Relaxed structures: P2/c YTaO4(010) on Pnnm InS(100)

3 cells of YTaO4(010) on 2 of InS(100), with [10-1] along [001]; the film is strained by +4.4% and +0.6% in the plane and −2.1% along its normal. The learned potential PET-MAD placed the film on the substrate, for up to three pairs of terminations. DFT then relaxed up to 6 Å on each side of the interface, with the rest of the substrate held and the rest of the film rigid, and the same atoms of each slab alone.

The interface (40 In, 96 O, 40 S, 24 Ta and 24 Y atoms), relaxed in r2SCAN+rVV10:
224
Lattice="-7.9088 0 0 -3.9544 -10.6999 0 0 0 60.48" pbc="T T F"
S -7.904 -4.1 7.268
S -3.95 -4.1 7.268
In -5.927 -3.781 8.602
In -1.973 -3.781 8.602
S -5.928 -1.51 9.753
S -1.973 -1.51 9.753
In -9.892 -5.988 10.467
In -5.937 -5.988 10.467
In -7.905 -1.345 11.31
In -3.951 -1.345 11.31
S -7.915 -7.296 11.472
S -3.96 -7.296 11.472
S -7.904 -3.779 12.129
S -3.949 -3.779 12.129
In -7.91 -9.554 12.607
In -3.955 -9.554 12.607
In -5.926 -4.059 13.74
In -1.972 -4.059 13.74
S -9.886 -9.064 14.17
S -5.932 -9.064 14.17
S -5.932 -1.636 14.339
S -1.977 -1.636 14.339
In -9.886 -6.625 14.814
In -5.932 -6.625 14.814
In -7.909 -1.275 15.938
In -3.954 -1.275 15.938
S -7.909 -6.986 16.413
S -3.954 -6.986 16.413
S -7.909 -3.714 16.583
S -3.954 -3.714 16.583
In -7.909 -9.425 17.058
In -3.954 -9.425 17.058
In -5.932 -4.075 18.182
In -1.977 -4.075 18.182
S -9.886 -9.064 18.657
S -5.932 -9.064 18.657
S -5.932 -1.636 18.826
S -1.977 -1.636 18.826
In -9.886 -6.625 19.302
In -5.932 -6.625 19.302
In -7.909 -1.275 20.426
In -3.954 -1.275 20.426
S -7.909 -6.986 20.901
S -3.954 -6.986 20.901
S -7.909 -3.714 21.07
S -3.954 -3.714 21.07
In -7.909 -9.425 21.546
In -3.954 -9.425 21.546
In -5.932 -4.075 22.669
In -1.977 -4.075 22.669
S -9.886 -9.064 23.145
S -5.932 -9.064 23.145
S -5.932 -1.636 23.314
S -1.977 -1.636 23.314
In -9.886 -6.625 23.79
In -5.932 -6.625 23.79
In -7.909 -1.275 24.913
In -3.954 -1.275 24.913
S -3.95 -6.926 25.406
S -7.907 -6.84 25.432
In -7.893 -9.358 25.944
In -3.951 -9.402 25.93
S -3.93 -3.543 26.015
S -7.883 -3.184 26.642
In -5.764 -4.369 27.524
In -2.091 -4.355 27.532
S -9.876 -9.369 27.636
S -5.924 -9.366 27.651
In -10.052 -6.965 28.333
In -5.752 -6.966 28.352
In -7.841 -1.793 29.037
S -7.905 -6.705 29.765
S -5.854 -3.283 29.832
S -1.943 -3.252 29.837
In -3.931 -9.88 30.062
S -3.939 -7.339 30.214
In -3.899 -1.858 30.54
In -7.901 -8.906 30.639
S -9.528 -10.637 31.192
S -6.217 -10.574 31.228
O -3.88 -2.15 32.708
O -3.869 -9.198 32.762
O -7.942 -8.422 32.767
O -7.811 -5.526 32.783
O -3.957 -5.035 32.767
O -7.9 -1.463 32.754
Y -7.871 -10.646 33.624
Y -3.914 -7.128 33.577
Y -7.866 -3.477 33.653
Ta -11.828 -10.685 33.854
Ta -7.858 -6.952 33.908
Ta -3.921 -3.61 33.888
O -9.968 -10.659 34.609
O -5.773 -10.666 34.61
O -9.765 -7.014 34.561
O -5.972 -7.039 34.552
O -5.794 -3.536 34.568
O -2.032 -3.545 34.561
O -4.058 -8.894 35.347
O -7.718 -8.796 35.342
O -4.057 -1.776 35.323
O -8.001 -5.36 35.399
O -3.786 -5.202 35.391
O -7.727 -1.703 35.363
Ta -5.891 -8.865 36.053
Ta -9.858 -5.294 36.07
Ta -5.877 -1.716 36.053
Y -9.851 -8.867 36.364
Y -5.887 -5.289 36.391
Y -1.938 -1.716 36.372
O -6.25 -10.285 37.222
O -5.536 -7.43 37.208
O -10.215 -6.728 37.214
O -1.577 -3.858 37.214
O -6.241 -3.148 37.212
O -5.523 -0.294 37.219
O -3.548 -9.221 38.064
O -8.236 -8.495 38.066
O -7.502 -5.655 38.064
O -4.282 -4.928 38.066
O -3.548 -2.088 38.064
O -8.236 -1.361 38.066
Y -7.87 -10.641 38.911
Y -3.916 -7.075 38.911
Y -7.87 -3.508 38.911
Ta -11.823 -10.641 39.247
Ta -7.869 -7.074 39.247
Ta -3.914 -3.507 39.247
O -9.992 -10.676 39.998
O -5.746 -10.604 40.002
O -6.038 -7.11 39.998
O -9.7 -7.038 40.002
O -5.746 -3.471 40.002
O -2.083 -3.543 39.998
O -4.058 -8.892 40.625
O -7.723 -8.822 40.628
O -8.013 -5.325 40.625
O -3.769 -5.255 40.628
O -4.058 -1.758 40.625
O -7.723 -1.688 40.628
Ta -5.891 -8.86 41.378
Ta -9.845 -5.293 41.378
Ta -5.891 -1.727 41.378
Y -9.847 -8.859 41.715
Y -5.893 -5.292 41.715
Y -1.938 -1.726 41.715
O -6.256 -10.277 42.564
O -5.521 -7.438 42.557
O -10.211 -6.71 42.564
O -1.567 -3.871 42.557
O -6.256 -3.144 42.564
O -5.521 -0.304 42.557
O -3.548 -9.221 43.383
O -8.236 -8.495 43.385
O -7.502 -5.655 43.383
O -4.282 -4.928 43.385
O -3.548 -2.088 43.383
O -8.236 -1.361 43.385
Y -7.87 -10.641 44.23
Y -3.916 -7.075 44.23
Y -7.87 -3.508 44.23
Ta -11.823 -10.641 44.566
Ta -7.869 -7.074 44.566
Ta -3.914 -3.507 44.566
O -9.992 -10.676 45.317
O -5.746 -10.604 45.321
O -6.038 -7.11 45.317
O -9.7 -7.038 45.321
O -5.746 -3.471 45.321
O -2.083 -3.543 45.317
O -4.058 -8.892 45.944
O -7.723 -8.822 45.947
O -8.013 -5.325 45.944
O -3.769 -5.255 45.947
O -4.058 -1.758 45.944
O -7.723 -1.688 45.947
Ta -5.891 -8.86 46.697
Ta -9.845 -5.293 46.697
Ta -5.891 -1.727 46.697
Y -9.847 -8.859 47.034
Y -5.893 -5.292 47.034
Y -1.938 -1.726 47.034
O -6.256 -10.277 47.883
O -5.521 -7.438 47.876
O -10.211 -6.71 47.883
O -1.567 -3.871 47.876
O -6.256 -3.144 47.883
O -5.521 -0.304 47.876
O -3.559 -9.206 48.735
O -8.226 -8.511 48.735
O -7.513 -5.639 48.735
O -4.271 -4.945 48.735
O -3.559 -2.073 48.735
O -8.226 -1.378 48.735
Y -7.872 -10.641 49.574
Y -3.917 -7.074 49.574
Y -7.872 -3.508 49.574
Ta -11.827 -10.641 49.883
Ta -7.873 -7.075 49.883
Ta -3.918 -3.508 49.883
O -9.997 -10.678 50.58
O -5.749 -10.604 50.585
O -6.042 -7.111 50.58
O -9.704 -7.038 50.585
O -5.749 -3.471 50.585
O -2.088 -3.545 50.58
O -7.76 -8.861 51.391
O -4.029 -8.855 51.391
O -7.983 -5.288 51.391
O -3.806 -5.295 51.391
O -7.76 -1.728 51.391
O -4.029 -1.722 51.391
Ta -5.894 -8.858 52.125
Ta -9.848 -5.292 52.125
Ta -5.894 -1.725 52.125
Y -9.849 -8.857 52.25
Y -5.895 -5.291 52.25
Y -1.941 -1.724 52.25
O -5.926 -10.356 53.196
O -5.86 -7.359 53.194
O -9.881 -6.79 53.196
O -1.905 -3.792 53.194
O -5.926 -3.223 53.196
O -5.86 -0.226 53.194

The strained slab of P2/c YTaO4(010) alone (96 O, 24 Ta and 24 Y atoms), relaxed in r2SCAN+rVV10:
144
Lattice="-7.9088 0 0 -3.9544 -10.6999 0 0 0 33.6" pbc="T T F"
O -3.872 -9.141 6.585
O -7.899 -8.565 6.586
O -7.827 -5.574 6.585
O -3.944 -4.999 6.586
O -3.872 -2.008 6.585
O -7.899 -1.432 6.586
Y -7.863 -10.637 7.514
Y -3.908 -7.07 7.514
Y -7.862 -3.503 7.514
Ta -11.817 -10.636 7.657
Ta -7.862 -7.069 7.657
Ta -3.908 -3.503 7.657
O -9.945 -10.64 8.382
O -5.78 -10.632 8.383
O -9.734 -7.066 8.383
O -5.99 -7.074 8.382
O -5.78 -3.499 8.383
O -2.036 -3.507 8.382
O -4.048 -8.897 9.192
O -7.722 -8.81 9.193
O -8.002 -5.33 9.192
O -3.768 -5.243 9.193
O -4.048 -1.764 9.192
O -7.722 -1.676 9.193
Ta -5.885 -8.854 9.885
Ta -9.839 -5.287 9.885
Ta -5.885 -1.721 9.885
Y -9.839 -8.854 10.199
Y -5.885 -5.287 10.199
Y -1.931 -1.721 10.199
O -6.241 -10.287 11.036
O -5.528 -7.42 11.035
O -10.195 -6.721 11.036
O -1.574 -3.854 11.035
O -6.241 -3.154 11.036
O -5.528 -0.287 11.035
O -3.541 -9.218 11.891
O -8.229 -8.491 11.893
O -7.495 -5.651 11.891
O -4.275 -4.925 11.893
O -3.541 -2.085 11.891
O -8.229 -1.358 11.893
Y -7.863 -10.638 12.738
Y -3.908 -7.071 12.738
Y -7.863 -3.505 12.738
Ta -11.816 -10.637 13.074
Ta -7.861 -7.071 13.074
Ta -3.907 -3.504 13.074
O -9.985 -10.673 13.825
O -5.739 -10.601 13.829
O -6.03 -7.106 13.825
O -9.693 -7.034 13.829
O -5.739 -3.468 13.829
O -2.076 -3.54 13.825
O -4.051 -8.888 14.452
O -7.716 -8.818 14.455
O -8.005 -5.322 14.452
O -3.762 -5.252 14.455
O -4.051 -1.755 14.452
O -7.716 -1.685 14.455
Ta -5.883 -8.857 15.205
Ta -9.838 -5.29 15.205
Ta -5.883 -1.724 15.205
Y -9.84 -8.855 15.542
Y -5.885 -5.289 15.542
Y -1.931 -1.722 15.542
O -6.249 -10.274 16.391
O -5.514 -7.434 16.384
O -10.203 -6.707 16.391
O -1.559 -3.868 16.384
O -6.249 -3.14 16.391
O -5.514 -0.301 16.384
O -3.541 -9.218 17.21
O -8.229 -8.491 17.212
O -7.495 -5.651 17.21
O -4.275 -4.925 17.212
O -3.541 -2.085 17.21
O -8.229 -1.358 17.212
Y -7.863 -10.638 18.057
Y -3.908 -7.071 18.057
Y -7.863 -3.505 18.057
Ta -11.816 -10.637 18.393
Ta -7.861 -7.071 18.393
Ta -3.907 -3.504 18.393
O -9.985 -10.673 19.144
O -5.739 -10.601 19.148
O -6.03 -7.106 19.144
O -9.693 -7.034 19.148
O -5.739 -3.468 19.148
O -2.076 -3.54 19.144
O -4.051 -8.888 19.771
O -7.716 -8.818 19.774
O -8.005 -5.322 19.771
O -3.762 -5.252 19.774
O -4.051 -1.755 19.771
O -7.716 -1.685 19.774
Ta -5.883 -8.857 20.524
Ta -9.838 -5.29 20.524
Ta -5.883 -1.724 20.524
Y -9.84 -8.855 20.861
Y -5.885 -5.289 20.861
Y -1.931 -1.722 20.861
O -6.249 -10.274 21.71
O -5.514 -7.434 21.703
O -10.203 -6.707 21.71
O -1.559 -3.868 21.703
O -6.249 -3.14 21.71
O -5.514 -0.301 21.703
O -3.552 -9.203 22.562
O -8.219 -8.508 22.562
O -7.506 -5.636 22.562
O -4.264 -4.941 22.562
O -3.552 -2.069 22.562
O -8.219 -1.375 22.562
Y -7.864 -10.638 23.401
Y -3.91 -7.071 23.401
Y -7.864 -3.504 23.401
Ta -11.82 -10.638 23.71
Ta -7.866 -7.071 23.71
Ta -3.911 -3.505 23.71
O -9.989 -10.675 24.407
O -5.742 -10.601 24.413
O -6.035 -7.108 24.407
O -9.696 -7.034 24.413
O -5.742 -3.468 24.413
O -2.081 -3.541 24.407
O -7.753 -8.858 25.218
O -4.022 -8.851 25.218
O -7.976 -5.285 25.218
O -3.799 -5.291 25.218
O -7.753 -1.725 25.218
O -4.022 -1.718 25.218
Ta -5.887 -8.855 25.952
Ta -9.841 -5.288 25.952
Ta -5.887 -1.721 25.952
Y -9.842 -8.854 26.078
Y -5.888 -5.287 26.078
Y -1.933 -1.721 26.078
O -5.919 -10.353 27.023
O -5.852 -7.355 27.021
O -9.873 -6.786 27.023
O -1.898 -3.789 27.021
O -5.919 -3.22 27.023
O -5.852 -0.222 27.021
